Relaxed surfaces of Hf2CN (R-3m)

Miller indices refer to the conventional cell with roughly a = 3.2 Å, c = 15.8 Å. A slab's termination, or an adsorbate's site, needn't be the most stable one. Unless it was free, the lattice is the bulk crystal's, which may come from another functional.

A (10-14) slab (4 C, 8 Hf and 4 N atoms), relaxed in RPBE:
16
Lattice="3.2733 0 0 0 6.5493 0 0 0 21.9733" pbc="T T F"
N 1.637 1.646 7.516
C 1.637 4.898 7.497
Hf 0 3.289 7.639
Hf 0 6.533 7.615
N 0 3.273 9.761
C 0 6.546 9.792
Hf 1.637 1.605 9.873
Hf 1.637 4.945 9.867
Hf 0 0.031 12.1
Hf 0 3.241 12.107
C 1.637 1.639 12.182
N 1.637 4.913 12.212
Hf 1.637 4.896 14.335
Hf 1.637 1.652 14.358
C 0 3.288 14.476
N 0 6.539 14.458

A (10-14) slab with O added as an adsorbate (8 C, 16 Hf, 8 N and 1 O atoms), relaxed in RPBE with the first 16 atoms held:
33
Lattice="6.5467 0 0 0 6.5493 0 0 0 21.9733" pbc="T T F"
C 1.637 4.898 6.247
C 4.91 4.898 6.247
N 1.637 1.646 6.266
N 4.91 1.646 6.266
Hf 0 3.289 6.389
Hf 3.273 3.289 6.389
Hf 0 6.533 6.365
Hf 3.273 6.533 6.365
N 0 3.273 8.511
N 3.273 3.273 8.511
C 0 6.546 8.542
C 3.273 6.546 8.542
Hf 1.637 1.605 8.623
Hf 4.91 1.605 8.623
Hf 1.637 4.945 8.617
Hf 4.91 4.945 8.617
Hf 3.273 0.012 10.837
Hf 0 0.028 10.857
C 1.633 1.643 10.923
C 4.913 1.643 10.923
Hf 3.273 3.248 10.853
Hf 0 3.273 10.876
N 1.643 4.908 10.964
N 4.903 4.908 10.964
N 0 0.036 13.128
Hf 1.658 1.59 13.077
Hf 4.889 1.59 13.077
Hf 1.644 4.885 13.148
Hf 4.903 4.886 13.148
C 3.274 3.262 13.249
N 3.273 6.479 13.222
C 0 3.189 13.281
O 0 4.167 14.4

A (10-14) slab with O added as an adsorbate (8 C, 16 Hf, 8 N and 1 O atoms), relaxed in RPBE with the first 16 atoms held:
33
Lattice="6.5467 0 0 0 6.5493 0 0 0 21.9733" pbc="T T F"
C 1.637 4.898 6.247
C 4.91 4.898 6.247
N 1.637 1.646 6.266
N 4.91 1.646 6.266
Hf 0 3.289 6.389
Hf 3.273 3.289 6.389
Hf 0 6.533 6.365
Hf 3.273 6.533 6.365
N 0 3.273 8.511
N 3.273 3.273 8.511
C 0 6.546 8.542
C 3.273 6.546 8.542
Hf 1.637 1.605 8.623
Hf 4.91 1.605 8.623
Hf 1.637 4.945 8.617
Hf 4.91 4.945 8.617
Hf 0.031 0.022 10.874
Hf 3.242 0.022 10.874
C 4.91 1.656 10.9
Hf 0.045 3.249 10.924
Hf 3.228 3.249 10.924
N 4.91 4.887 10.915
C 1.637 1.638 10.969
N 1.637 4.906 10.966
N 3.447 6.525 13.02
N 6.373 6.525 13.02
Hf 4.91 1.629 13.085
Hf 4.91 4.889 13.064
C 0.016 3.28 13.265
C 3.257 3.28 13.265
Hf 1.637 1.556 13.38
Hf 1.637 5.024 13.411
O 1.637 6.54 14.759

A (10-14) slab with O added as an adsorbate (8 C, 16 Hf, 8 N and 1 O atoms), relaxed in RPBE with the first 16 atoms held:
33
Lattice="6.5467 0 0 0 6.5493 0 0 0 21.9733" pbc="T T F"
C 1.637 4.898 6.247
C 4.91 4.898 6.247
N 1.637 1.646 6.266
N 4.91 1.646 6.266
Hf 0 3.289 6.389
Hf 3.273 3.289 6.389
Hf 0 6.533 6.365
Hf 3.273 6.533 6.365
N 0 3.273 8.511
N 3.273 3.273 8.511
C 0 6.546 8.542
C 3.273 6.546 8.542
Hf 1.637 1.605 8.623
Hf 4.91 1.605 8.623
Hf 1.637 4.945 8.617
Hf 4.91 4.945 8.617
N 1.637 4.899 10.825
C 1.637 1.641 10.949
C 4.91 1.637 10.922
Hf 0.029 3.272 10.926
Hf 3.244 3.272 10.926
Hf 0.023 6.548 10.893
Hf 3.25 6.548 10.893
N 4.91 4.902 10.972
Hf 4.91 1.632 13.138
Hf 4.91 4.872 13.135
N 3.303 0.014 13.164
N 6.518 0.014 13.165
Hf 1.637 1.649 13.156
C 3.301 3.256 13.212
C 6.518 3.256 13.213
Hf 1.636 4.938 13.711
O 1.641 5.115 15.498

A (10-14) slab (8 C, 16 Hf and 8 N atoms), relaxed in RPBE with the first 16 atoms held:
32
Lattice="6.5467 0 0 0 6.5493 0 0 0 21.9733" pbc="T T F"
C 1.637 4.898 6.247
C 4.91 4.898 6.247
N 1.637 1.646 6.266
N 4.91 1.646 6.266
Hf 0 3.289 6.389
Hf 3.273 3.289 6.389
Hf 0 6.533 6.365
Hf 3.273 6.533 6.365
N 0 3.273 8.511
N 3.273 3.273 8.511
C 0 6.546 8.542
C 3.273 6.546 8.542
Hf 1.637 1.605 8.623
Hf 4.91 1.605 8.623
Hf 1.637 4.945 8.617
Hf 4.91 4.945 8.617
Hf 0 0.029 10.847
Hf 3.274 0.029 10.847
C 1.637 1.64 10.935
C 4.91 1.64 10.935
Hf 0 3.242 10.851
Hf 3.274 3.242 10.851
N 1.637 4.91 10.966
N 4.91 4.91 10.966
Hf 1.637 1.652 13.107
Hf 4.91 1.652 13.108
Hf 1.637 4.896 13.086
Hf 4.91 4.897 13.087
C 0 3.288 13.231
C 3.274 3.288 13.231
N 0 6.539 13.209
N 3.274 6.539 13.209
